Relaxed structures from a DFT study of these cases:
- P in place of one Cu atom in the top plane of the Cu(111) surface
- P in place of one Cu atom 2.1 Å below the Cu(111) surface
- P in place of one Cu atom 4.1 Å below the Cu(111) surface

They can include metastable forms, forms that only their symmetry keeps from distorting, and reference structures, such as a clean host or a free molecule. Many lattices were held, and may come from another functional. Learned potentials proposed many of the starting structures, and made any amorphous part.

A slab (53 Cu and 1 P atoms), relaxed in rev-vdW-DF2 with the first 18 atoms held:
54
Lattice="7.6515 0 0 -3.8258 6.6264 0 0 0 23.9" pbc="T T F"
Cu 0 0 5.5
Cu 2.55 0 5.5
Cu 5.101 0 5.5
Cu -1.275 2.209 5.5
Cu 1.275 2.209 5.5
Cu 3.826 2.209 5.5
Cu -2.55 4.418 5.5
Cu 0 4.418 5.5
Cu 2.55 4.418 5.5
Cu 0 1.472 7.583
Cu 2.551 1.472 7.583
Cu 5.101 1.472 7.583
Cu -1.275 3.681 7.583
Cu 1.275 3.681 7.583
Cu 3.826 3.681 7.583
Cu -2.551 5.89 7.583
Cu 0 5.89 7.583
Cu 2.55 5.89 7.583
Cu 1.276 0.737 9.688
Cu 3.822 0.737 9.667
Cu 6.38 0.737 9.667
Cu 0.001 2.942 9.668
Cu 2.55 2.941 9.667
Cu 5.101 2.945 9.668
Cu -1.277 5.156 9.668
Cu 1.275 5.154 9.662
Cu 3.829 5.156 9.668
Cu 5.102 0.002 11.74
Cu -1.272 2.209 11.747
Cu 3.826 2.208 11.747
Cu -2.549 4.419 11.748
Cu 0 4.417 11.741
Cu 2.553 4.417 11.741
Cu 1.278 2.216 11.776
Cu -1.268 6.624 11.775
Cu 3.823 6.625 11.774
Cu 5.104 1.48 13.82
Cu -1.277 3.679 13.821
Cu 1.279 3.699 13.838
Cu 3.834 3.679 13.82
Cu 0.018 5.884 13.837
Cu 2.543 5.885 13.836
Cu -0.002 1.479 13.853
Cu 2.562 1.478 13.854
Cu -2.546 5.884 13.853
Cu 1.281 0.738 15.891
Cu 3.835 0.733 15.917
Cu 6.376 0.735 15.916
Cu 5.105 2.946 15.874
Cu 0.005 2.953 15.917
Cu 2.553 2.952 15.917
Cu -1.264 5.152 15.916
P 1.282 5.155 15.908
Cu 3.825 5.153 15.916

A slab (53 Cu and 1 P atoms), relaxed in rev-vdW-DF2 with the first 18 atoms held:
54
Lattice="7.6515 0 0 -3.8258 6.6264 0 0 0 23.9" pbc="T T F"
Cu 0 0 5.5
Cu 2.55 0 5.5
Cu 5.101 0 5.5
Cu -1.275 2.209 5.5
Cu 1.275 2.209 5.5
Cu 3.826 2.209 5.5
Cu -2.55 4.418 5.5
Cu 0 4.418 5.5
Cu 2.55 4.418 5.5
Cu 0 1.472 7.583
Cu 2.551 1.472 7.583
Cu 5.101 1.472 7.583
Cu -1.275 3.681 7.583
Cu 1.275 3.681 7.583
Cu 3.826 3.681 7.583
Cu -2.551 5.89 7.583
Cu 0 5.89 7.583
Cu 2.55 5.89 7.583
Cu 1.276 0.736 9.68
Cu 3.826 0.738 9.67
Cu 6.375 0.736 9.68
Cu 0 2.947 9.68
Cu 2.547 2.943 9.667
Cu 5.104 2.943 9.667
Cu -1.276 5.154 9.67
Cu 1.275 5.154 9.671
Cu 3.826 5.157 9.667
Cu 2.546 0.003 11.748
Cu 5.104 0.003 11.748
Cu 3.825 2.224 11.741
Cu -0.001 4.412 11.749
Cu 2.562 4.41 11.742
Cu 5.089 4.41 11.742
Cu 1.277 2.21 11.761
Cu 6.374 2.21 11.761
Cu 3.825 6.624 11.761
Cu 2.547 1.471 13.842
Cu 5.103 1.471 13.842
Cu -1.274 3.677 13.843
Cu 1.272 3.676 13.843
Cu 3.825 3.679 13.845
Cu -2.551 5.891 13.843
P 0 5.888 13.757
Cu 2.55 5.891 13.843
Cu -0.001 1.471 13.862
Cu 1.274 0.734 15.936
Cu 3.825 0.731 15.915
Cu 6.376 0.734 15.936
Cu -0.001 2.941 15.937
Cu 2.55 2.942 15.907
Cu 5.099 2.942 15.907
Cu 3.825 5.149 15.906
Cu -1.274 5.151 15.916
Cu 1.272 5.151 15.915

A slab (53 Cu and 1 P atoms), relaxed in rev-vdW-DF2 with the first 18 atoms held:
54
Lattice="7.6515 0 0 -3.8258 6.6264 0 0 0 23.9" pbc="T T F"
Cu 0 0 5.5
Cu 2.55 0 5.5
Cu 5.101 0 5.5
Cu -1.275 2.209 5.5
Cu 1.275 2.209 5.5
Cu 3.826 2.209 5.5
Cu -2.55 4.418 5.5
Cu 0 4.418 5.5
Cu 2.55 4.418 5.5
Cu 0 1.472 7.583
Cu 2.551 1.472 7.583
Cu 5.101 1.472 7.583
Cu -1.275 3.681 7.583
Cu 1.275 3.681 7.583
Cu 3.826 3.681 7.583
Cu -2.551 5.89 7.583
Cu 0 5.89 7.583
Cu 2.55 5.89 7.583
Cu 1.275 0.736 9.67
Cu 3.825 0.749 9.658
Cu 6.376 0.736 9.67
Cu 0 2.944 9.668
Cu 2.562 2.938 9.658
Cu 5.089 2.938 9.658
Cu -1.276 5.154 9.667
Cu 1.276 5.154 9.667
Cu 3.826 5.153 9.671
Cu 2.545 0.005 11.747
Cu 5.105 0.005 11.746
Cu 1.277 2.2 11.747
Cu 6.372 2.2 11.747
P 0.001 4.417 11.744
Cu 2.557 4.417 11.747
Cu 5.093 4.417 11.747
Cu 3.825 2.207 11.75
Cu 3.825 6.625 11.751
Cu -0.001 1.457 13.848
Cu 2.546 1.468 13.831
Cu 5.104 1.468 13.831
Cu -1.279 3.677 13.816
Cu 1.278 3.677 13.817
Cu 3.825 3.684 13.831
Cu -2.562 5.894 13.848
Cu -0.001 5.892 13.816
Cu 2.561 5.894 13.848
Cu 1.277 0.736 15.907
Cu 3.825 0.729 15.88
Cu 6.373 0.736 15.907
Cu -0.001 2.945 15.876
Cu 2.546 2.945 15.881
Cu 5.105 2.945 15.881
Cu 3.825 5.149 15.907
Cu -1.274 5.151 15.876
Cu 1.273 5.151 15.876
